Relaxed surfaces of Mg7Te8Rb2 (P-4m2)

Miller indices refer to the conventional cell with roughly a = 4.6 Å, c = 27.6 Å. A slab's termination, or an adsorbate's site, needn't be the most stable one. Unless it was free, the lattice is the bulk crystal's, which may come from another functional.

A (001) slab (7 Mg, 2 Rb and 8 Te atoms), relaxed in r2SCAN+rVV10:
17
Lattice="4.656 0 0 0 4.656 0 0 0 40.4417" pbc="T T F"
Rb 2.328 0 7.979
Te 0 2.328 9.25
Mg 2.328 2.328 10.902
Te 2.328 0 12.442
Mg 0 0 13.994
Te 0 2.328 15.552
Mg 2.328 2.328 17.108
Te 2.328 0 18.665
Mg 0 0 20.221
Te 0 2.328 21.777
Mg 2.328 2.328 23.333
Te 2.328 0 24.89
Mg 0 0 26.448
Te 0 2.328 28
Mg 2.328 2.328 29.54
Te 2.328 0 31.192
Rb 0 2.328 32.462

A (113) slab (28 Mg, 8 Rb and 32 Te atoms), relaxed in r2SCAN+rVV10 with the first 24 atoms held:
68
Lattice="6.5846 0 0 3.2923 28.7861 0 0 0 27.428" pbc="T T F"
Rb 1.646 8.702 11.739
Mg 3.292 14.377 12.06
Te 4.938 19.313 12.11
Te 1.646 0.436 12.225
Mg 3.292 24.268 12.168
Mg 6.585 5.372 12.276
Rb 4.938 11.047 12.596
Te 1.646 12.267 13.042
Mg 6.585 17.284 13.122
Te 8.231 22.24 13.18
Mg 6.585 27.194 13.237
Te 4.938 3.36 13.293
Te 4.938 15.259 14.135
Mg 3.292 20.211 14.191
Te 4.938 25.166 14.249
Mg 6.585 1.336 14.306
Te 1.646 6.352 14.386
Rb 4.938 7.572 14.832
Mg 6.585 13.247 15.152
Te 8.231 18.183 15.203
Mg 6.585 23.138 15.26
Te 8.231 28.093 15.318
Mg 3.292 4.243 15.368
Rb 1.646 9.918 15.689
Rb 5.818 7.875 7.345
Te 4.666 18.106 7.989
Te 4.697 27.783 8.116
Te 2.458 8.692 8.168
Mg 4.243 20.748 8.906
Te 8.085 20.507 8.968
Te 4.921 1.511 9.096
Rb 1.486 12.305 9.106
Mg 1.134 1.631 9.167
Mg 5.952 25.79 9.407
Mg 3.116 6.497 9.542
Mg 5.681 16.127 9.525
Te 4.734 13.59 9.837
Mg 2.84 18.357 10.047
Te 4.884 23.29 10.022
Te 1.63 4.265 10.128
Mg 9.511 28.13 10.213
Te 8.036 16.233 11.028
Mg 6.689 21.381 11.127
Mg 3.496 2.432 11.234
Te 5.096 7.426 11.199
Te 8.046 26.071 11.172
Te 5.096 11.193 16.229
Mg 3.496 16.187 16.194
Te 4.753 21.335 16.256
Mg 3.397 26.024 16.301
Te 1.452 2.387 16.4
Mg 6.219 19.276 17.216
Te 8.214 14.354 17.3
Mg 2.84 0.263 17.381
Te 8.177 24.116 17.406
Te 4.734 5.029 17.591
Mg 5.681 2.492 17.903
Mg 3.116 12.122 17.886
Mg 2.66 21.615 18.021
Rb 1.486 6.315 18.322
Mg 7.718 16.988 18.261
Te 4.921 17.108 18.332
Mg 7.535 26.658 18.522
Te 4.793 26.898 18.46
Te 2.458 9.928 19.26
Te 7.989 19.623 19.312
Te 4.666 0.514 19.439
Rb 5.818 10.745 20.083

A (101) slab (21 Mg, 6 Rb and 24 Te atoms), relaxed in r2SCAN+rVV10 with the first 17 atoms held:
51
Lattice="4.656 0 0 0 27.4366 0 0 0 29.2184" pbc="T T F"
Mg 2.328 16.269 12.538
Te 0 17.788 12.8
Mg 0 4.562 12.885
Te 2.328 6.093 13.148
Mg 2.328 22.391 13.593
Rb 2.328 10.513 13.909
Te 0 23.926 13.857
Te 2.328 14.253 14.554
Mg 2.328 1.095 14.65
Te 0 2.631 14.914
Mg 0 18.924 15.358
Te 2.328 20.46 15.622
Mg 2.328 7.217 15.704
Te 0 8.838 15.983
Mg 0 25.066 16.416
Rb 0 12.578 16.627
Te 2.328 26.601 16.68
Te 0 18.574 8.172
Te 2.328 7.165 8.382
Mg 2.328 17.212 8.769
Mg 0 5.925 8.945
Rb 2.328 11.41 8.859
Te 0 24.857 9.12
Mg 2.328 23.472 9.575
Te 2.328 14.841 10.045
Te 0 3.455 10.203
Mg 2.328 2.067 10.676
Mg 0 19.648 10.701
Mg 2.328 8.076 11.071
Te 0 9.694 11.145
Te 2.328 21.198 11.07
Mg 0 25.713 11.743
Rb 0 13.339 12.106
Te 2.328 27.279 12.124
Mg 2.328 15.349 17.207
Te 0 16.922 17.319
Mg 0 3.725 17.598
Te 2.328 5.33 17.731
Mg 2.328 21.573 18.232
Te 0 23.097 18.361
Rb 2.328 9.687 18.641
Te 2.328 13.301 19.118
Mg 2.328 0.485 19.315
Mg 0 18.675 19.42
Te 0 1.961 19.613
Mg 2.328 6.595 20.233
Te 2.328 19.76 20.332
Mg 0 24.924 20.449
Te 0 7.917 20.918
Te 2.328 25.966 21.324
Rb 0 12.129 21.394

A (100) slab (21 Mg, 6 Rb and 24 Te atoms), relaxed in r2SCAN+rVV10 with the first 17 atoms held:
51
Lattice="4.656 0 0 0 27.0386 0 0 0 27.54" pbc="T T F"
Mg 0 0 12.606
Te 2.328 1.558 12.606
Mg 0 6.232 12.606
Te 2.328 7.786 12.606
Rb 2.328 12.271 12.606
Te 2.328 16.066 12.606
Mg 0 20.806 12.606
Te 2.328 22.365 12.606
Mg 2.328 3.116 14.934
Te 0 4.674 14.934
Mg 2.328 9.327 14.934
Te 0 10.972 14.934
Rb 0 14.768 14.934
Mg 2.328 17.711 14.934
Te 0 19.252 14.934
Mg 2.328 23.923 14.934
Te 0 25.481 14.934
Rb 2.328 12.296 7.429
Te 2.328 7.886 7.744
Te 2.328 1.667 7.838
Te 2.328 22.433 7.838
Te 2.328 15.779 8.039
Mg 0 0.402 8.501
Mg 0 6.677 8.466
Mg 0 21.138 8.515
Mg 2.328 9.33 10.149
Te 0 10.933 10.071
Mg 2.328 17.525 10.079
Mg 2.328 3.075 10.214
Mg 2.328 23.842 10.191
Te 0 4.644 10.322
Rb 0 14.623 10.29
Te 0 19.15 10.382
Te 0 25.418 10.353
Te 2.328 1.527 17.222
Te 2.328 22.334 17.245
Mg 0 6.258 17.299
Te 2.328 7.864 17.346
Te 2.328 15.939 17.334
Mg 0 20.798 17.274
Mg 0 27.008 17.296
Rb 2.328 12.249 17.36
Mg 2.328 18.293 18.656
Mg 2.328 3.595 19.025
Mg 2.328 24.405 19.048
Mg 2.328 9.592 19.546
Te 0 4.847 19.698
Te 0 19.303 19.671
Te 0 25.641 19.717
Te 0 11.021 20.006
Rb 0 15.074 19.951

A (112) slab (56 Mg, 16 Rb and 64 Te atoms), relaxed in r2SCAN+rVV10 with the first 50 atoms held:
136
Lattice="13.1692 0 0 0 27.8288 0 0 0 28.6952" pbc="T T F"
Te 4.938 4.839 12.129
Te 11.523 4.839 12.129
Te 1.646 19.782 12.38
Te 8.231 19.782 12.38
Mg 3.292 27.74 12.623
Mg 9.877 27.74 12.623
Te 1.646 7.934 12.883
Te 8.231 7.934 12.883
Mg 0 14.871 12.878
Mg 6.585 14.871 12.878
Te 4.938 22.81 13.117
Te 11.523 22.81 13.117
Rb 4.938 9.196 13.19
Rb 11.523 9.196 13.19
Mg 0 2.94 13.361
Mg 6.585 2.94 13.361
Mg 3.292 17.878 13.61
Mg 9.877 17.878 13.61
Rb 1.646 11.622 13.781
Rb 8.231 11.622 13.781
Te 1.646 25.837 13.854
Te 8.231 25.837 13.854
Mg 3.292 5.946 14.093
Mg 9.877 5.946 14.093
Te 4.938 12.884 14.088
Te 11.523 12.884 14.088
Mg 0 20.907 14.348
Mg 6.585 20.907 14.348
Te 4.938 1.035 14.591
Te 11.523 1.035 14.591
Te 1.646 15.979 14.842
Te 8.231 15.979 14.842
Mg 3.292 23.934 15.085
Mg 9.877 23.934 15.085
Te 1.646 4.06 15.328
Te 8.231 4.06 15.328
Te 4.938 19.003 15.578
Te 11.523 19.003 15.578
Mg 0 26.961 15.822
Mg 6.585 26.961 15.822
Te 4.938 7.155 16.082
Te 11.523 7.155 16.082
Mg 3.292 14.092 16.077
Mg 9.877 14.092 16.077
Te 1.646 22.031 16.316
Te 8.231 22.031 16.316
Rb 1.646 8.417 16.389
Rb 8.231 8.417 16.389
Mg 3.292 2.161 16.559
Mg 9.877 2.161 16.559
Te 12.156 3.045 8.386
Te 5.601 3.101 8.375
Te 1.139 18.108 8.394
Rb 2.212 8.674 8.516
Rb 8.789 8.697 8.508
Te 8.1 18.232 8.472
Te 1.045 4.96 8.863
Te 7.633 4.983 8.867
Mg 1.704 20.757 8.948
Te 4.604 20.8 9.125
Te 11.657 21.273 9.172
Te 5.482 8.997 9.665
Te 12.061 8.97 9.657
Mg 9.021 20.53 9.727
Te 7.864 23.312 9.704
Mg 4.857 23.562 9.652
Te 1.909 23.537 9.831
Mg 6.324 0.893 9.94
Mg 12.811 0.829 9.973
Mg 9.921 3.787 10.133
Mg 3.311 3.781 10.151
Rb 11.382 12.537 10.211
Rb 4.79 12.578 10.221
Mg 2.349 16.413 10.176
Mg 9.012 16.381 10.24
Mg 6.259 18.849 10.438
Mg 12.686 18.972 10.462
Mg 10.522 23.426 10.552
Te 4.959 26.445 10.598
Te 11.451 26.359 10.641
Te 1.458 13.903 10.754
Te 8.066 13.892 10.774
Mg 6.541 6.829 10.92
Mg 13.136 6.812 10.917
Te 1.754 1.783 11.415
Te 8.378 1.83 11.442
Mg 3.252 21.662 11.394
Te 4.784 16.757 11.551
Te 11.429 16.79 11.62
Mg 0.207 24.599 11.876
Mg 6.776 24.635 11.916
Mg 0.204 17.126 16.785
Mg 6.818 17.261 16.821
Rb 5.044 10.688 16.999
Rb 11.629 10.688 16.989
Te 4.926 25.001 17.044
Te 11.578 24.893 17.096
Mg 6.54 5.243 17.336
Mg 13.137 5.246 17.325
Mg 9.921 20.214 17.326
Te 1.823 12.138 17.395
Te 8.401 12.131 17.395
Mg 3.236 20.266 17.558
Te 1.709 0.125 17.721
Te 8.342 27.813 17.764
Te 5.053 15.437 18.067
Te 11.566 15.445 18.115
Mg 6.2 22.851 18.281
Te 11.464 3.327 18.542
Te 4.844 3.338 18.556
Mg 0 22.914 18.551
Mg 9.291 25.272 18.576
Mg 2.692 25.514 18.66
Te 8.512 18.311 18.853
Te 1.505 18.418 18.865
Mg 6.456 13.22 19.027
Mg 13.02 13.247 18.994
Mg 11.37 18.152 19.047
Mg 4.187 17.857 19.092
Mg 7.179 1.989 19.36
Te 1.488 6.608 19.384
Te 8.067 6.619 19.388
Mg 0.584 1.98 19.495
Te 5.153 20.516 19.589
Te 11.306 20.93 19.61
Mg 9 4.071 19.718
Mg 2.398 4.064 19.834
Mg 8.349 21.025 19.784
Rb 4.825 7.615 19.928
Rb 11.415 7.613 19.927
Te 7.857 23.724 20.308
Te 1.585 23.964 20.431
Te 5.361 11.314 20.527
Te 11.943 11.318 20.496
Rb 2.041 10.397 20.839
Rb 8.635 10.381 20.845
